Relaxed surfaces of VReSi4 (P21/m)

Miller indices refer to the conventional cell with roughly a = 6.0 Å, b = 3.3 Å, c = 8.1 Å, beta = 90.3°. A slab's termination, or an adsorbate's site, needn't be the most stable one. Unless it was free, the lattice is the bulk crystal's, which may come from another functional.

A (102) slab (8 Re, 32 Si and 8 V atoms), relaxed in r2SCAN:
48
Lattice="3.2845 0 0 0 14.4865 0 0 0 27.6991" pbc="T T F"
Si 2.463 11.141 7.695
Si 0.821 0.116 7.869
Si 0.821 6.8 7.88
Si 0.821 3.832 8.053
Re 2.463 1.979 8.537
V 0.821 9.369 8.481
V 2.463 5.241 9.125
Re 0.821 12.391 9.131
Si 2.463 7.718 9.372
Si 2.463 14.181 9.896
Si 2.463 10.539 10.013
Si 0.821 1.555 10.327
Si 2.463 3.369 10.632
Si 0.821 5.209 11.015
Si 0.821 8.838 11.021
Si 0.821 11.696 11.496
Re 2.463 6.995 11.848
V 0.821 14.2 11.842
Re 0.821 2.892 12.454
V 2.463 10.159 12.522
Si 2.463 12.683 12.87
Si 2.463 1 13.246
Si 2.463 4.696 13.262
Si 0.821 6.522 13.669
Si 2.463 8.288 14.03
Si 0.821 10.113 14.437
Si 0.821 13.81 14.453
Si 0.821 2.126 14.83
V 0.821 4.651 15.177
Re 2.463 11.918 15.245
V 2.463 0.609 15.857
Re 0.821 7.815 15.851
Si 2.463 3.113 16.203
Si 2.463 5.972 16.678
Si 2.463 9.6 16.684
Si 0.821 11.44 17.067
Si 2.463 13.254 17.372
Si 0.821 4.271 17.686
Si 0.821 0.629 17.803
Si 0.821 7.091 18.327
Re 2.463 2.418 18.568
V 0.821 9.569 18.574
V 2.463 5.441 19.218
Re 0.821 12.831 19.162
Si 2.463 10.978 19.646
Si 2.463 0.207 19.83
Si 2.463 8.01 19.819
Si 0.821 3.669 20.004

A (100) slab (4 Re, 16 Si and 4 V atoms), relaxed in r2SCAN:
24
Lattice="3.2845 0 0 0 8.1679 0 0 0 25.8128" pbc="T T F"
Si 2.463 5.087 7.399
Si 2.463 0.321 7.6
V 2.463 2.676 8.478
Re 0.821 6.794 8.483
Si 0.821 4.404 9.084
Si 0.821 1.026 9.439
Si 2.463 7.118 10.341
Si 2.463 3.798 10.716
Re 2.463 1.416 11.433
V 0.821 5.507 11.414
Si 0.821 7.82 12.073
Si 0.821 3.123 12.533
Si 2.463 5.052 13.279
Si 2.463 0.355 13.74
V 2.463 2.668 14.399
Re 0.821 6.759 14.379
Si 0.821 4.377 15.097
Si 0.821 1.057 15.472
Si 2.463 7.149 16.374
Si 2.463 3.771 16.729
Re 2.463 1.381 17.33
V 0.821 5.499 17.335
Si 0.821 7.854 18.212
Si 0.821 3.088 18.414

A (10-2) slab (16 Re, 64 Si and 16 V atoms), relaxed in r2SCAN:
96
Lattice="6.569 0 0 0 14.4706 0 0 0 27.6161" pbc="T T F"
Si 2.467 5.867 7.308
Si 5.751 8.223 7.554
Si 0.629 4.542 7.808
Si 4.304 4.542 7.808
Si 0.811 12.414 7.811
Si 4.122 12.414 7.811
Si 0.845 0.918 7.993
Si 4.088 0.918 7.994
V 5.751 2.68 8.35
V 2.466 2.786 8.364
Re 0.76 9.953 8.511
Re 4.173 9.953 8.511
V 0.799 6.833 9
V 4.134 6.833 9
Re 2.466 13.956 9.089
Re 5.751 13.957 9.088
Si 2.467 11.494 9.391
Si 5.751 11.513 9.445
Si 2.466 5.024 9.714
Si 5.751 5.121 9.731
Si 2.467 8.603 9.696
Si 5.751 8.626 9.912
Si 0.814 3.144 10.157
Si 4.119 3.144 10.157
Si 2.467 1.496 10.578
Si 5.751 1.473 10.597
Si 0.839 10.468 11
Si 4.094 10.469 11.001
Si 0.826 14.034 11.098
Si 4.107 14.034 11.099
Si 0.855 7.531 11.311
Si 4.078 7.532 11.311
Re 0.819 5.058 11.765
Re 4.114 5.059 11.764
V 2.466 12.241 11.758
V 5.752 12.242 11.772
V 0.825 1.881 12.385
V 4.108 1.882 12.384
Re 2.466 9.056 12.434
Re 5.752 9.055 12.444
Si 2.466 6.572 12.871
Si 5.752 6.589 12.858
Si 2.465 0.076 13.076
Si 5.752 0.073 13.078
Si 2.47 3.647 13.127
Si 5.747 3.645 13.132
Si 4.107 12.649 13.553
Si 0.826 12.651 13.556
Si 2.465 11.008 13.992
Si 5.753 11.01 13.995
Si 0.82 5.541 14.421
Si 4.113 5.544 14.416
Si 0.825 9.113 14.472
Si 4.107 9.116 14.47
Si 0.825 2.616 14.678
Si 4.108 2.599 14.69
Re 0.825 0.133 15.114
Re 4.108 0.134 15.104
V 2.466 7.307 15.163
V 5.752 7.307 15.164
Re 2.472 4.131 15.783
Re 5.746 4.13 15.785
V 0.825 11.419 15.79
V 4.108 11.417 15.776
Si 2.435 1.658 16.237
Si 5.782 1.657 16.237
Si 5.753 9.625 16.449
Si 2.464 9.625 16.45
Si 2.452 13.191 16.548
Si 5.765 13.191 16.548
Si 0.824 7.693 16.97
Si 4.109 7.716 16.951
Si 2.477 6.045 17.391
Si 5.741 6.045 17.391
Si 4.109 0.563 17.636
Si 4.108 4.068 17.818
Si 0.824 4.164 17.834
Si 0.824 0.586 17.852
Si 4.109 12.146 18.103
Si 0.824 12.166 18.157
V 2.492 2.356 18.548
V 5.725 2.356 18.548
Re 0.824 9.703 18.459
Re 4.108 9.702 18.46
Re 2.531 13.706 19.038
Re 5.686 13.706 19.037
V 0.824 6.403 19.184
V 4.109 6.508 19.198
Si 2.445 8.271 19.555
Si 5.772 8.271 19.554
Si 2.661 4.646 19.741
Si 5.556 4.646 19.74
Si 2.479 11.245 19.737
Si 5.738 11.245 19.737
Si 4.109 0.966 19.994
Si 0.824 3.321 20.24

A (101) slab (6 Re, 24 Si and 6 V atoms), relaxed in r2SCAN:
36
Lattice="3.2845 0 0 0 10.1271 0 0 0 28.3029" pbc="T T F"
Si 2.463 3.817 7.185
V 0.821 1.912 7.388
Si 2.463 0.087 7.624
Si 0.821 7.02 8.538
Re 0.821 4.534 8.973
Si 2.463 2.483 9.186
Si 0.821 0.527 9.521
Re 2.463 8.597 9.67
Si 2.463 5.947 10.271
Si 0.821 3.08 10.958
Si 0.821 7.581 11.257
V 2.463 1.289 11.408
V 0.821 5.329 12.108
Si 2.463 9.142 12.163
Si 2.463 3.55 12.581
Si 0.821 0.602 13.188
Re 0.821 8.098 13.74
Si 2.463 6.054 13.86
Si 0.821 4.074 14.443
Re 2.463 2.029 14.563
Si 2.463 9.525 15.115
Si 0.821 6.577 15.722
Si 0.821 0.985 16.14
V 2.463 4.798 16.195
V 0.821 8.838 16.895
Si 2.463 2.546 17.046
Si 2.463 7.047 17.345
Si 0.821 4.18 18.032
Re 0.821 1.53 18.633
Si 2.463 9.6 18.782
Si 0.821 7.644 19.117
Re 2.463 5.593 19.33
Si 2.463 3.107 19.765
Si 0.821 10.04 20.679
V 2.463 8.216 20.915
Si 0.821 6.31 21.118

A (210) slab (10 Re, 40 Si and 10 V atoms), relaxed in r2SCAN:
60
Lattice="8.1679 0 0 0.0071 8.8814 0 0 0 24.5392" pbc="T T F"
V 2.648 3.655 7.367
Re 1.379 8.076 7.474
Si 7.838 0.931 7.64
Si 2.979 1.146 7.602
Si 0.954 5.627 7.591
Si 0.203 3.254 7.655
Si 3.784 7.658 7.692
Si 4.446 5.3 7.769
Si 7.162 7.353 8.144
Si 5.113 2.908 8.184
V 5.5 0.44 8.458
Re 6.738 4.879 8.57
Re 1.388 1.674 9.533
V 2.688 6.091 9.499
Si 3.124 3.591 9.771
Si 1.051 8.039 9.83
Si 3.764 1.163 9.999
Si 0.387 5.63 10.019
Si 4.387 7.76 10.046
Si 7.825 3.308 10.087
Si 7.161 0.904 10.238
Si 5.024 5.324 10.324
V 5.513 2.814 10.649
Re 6.763 7.277 10.662
Re 1.413 4.062 11.715
V 2.667 8.498 11.707
Si 1.034 1.554 12.035
Si 3.136 6.009 12
Si 3.791 3.578 12.239
Si 0.361 8.039 12.215
Si 4.377 1.28 12.3
Si 7.814 5.701 12.324
Si 7.134 3.305 12.504
Si 5.039 7.731 12.539
Re 6.755 0.796 12.824
V 5.508 5.242 12.832
V 2.655 2.044 13.891
Re 1.412 6.463 13.877
Si 3.151 8.416 14.216
Si 1.007 3.955 14.301
Si 0.343 1.551 14.452
Si 4.404 3.696 14.54
Si 3.788 5.98 14.493
Si 7.788 8.11 14.52
Si 7.124 5.701 14.709
Si 5.044 1.267 14.768
Re 6.78 3.185 15.006
V 5.487 7.649 15.04
Re 1.437 8.862 15.969
V 2.668 4.418 16.081
Si 3.055 1.95 16.355
Si 1.013 6.388 16.395
Si 4.391 6.082 16.847
Si 3.729 8.44 16.77
Si 7.965 1.604 16.884
Si 5.189 3.712 16.937
Si 0.33 3.927 16.899
Si 7.221 8.113 16.948
Re 6.796 5.664 17.065
V 5.52 1.203 17.172
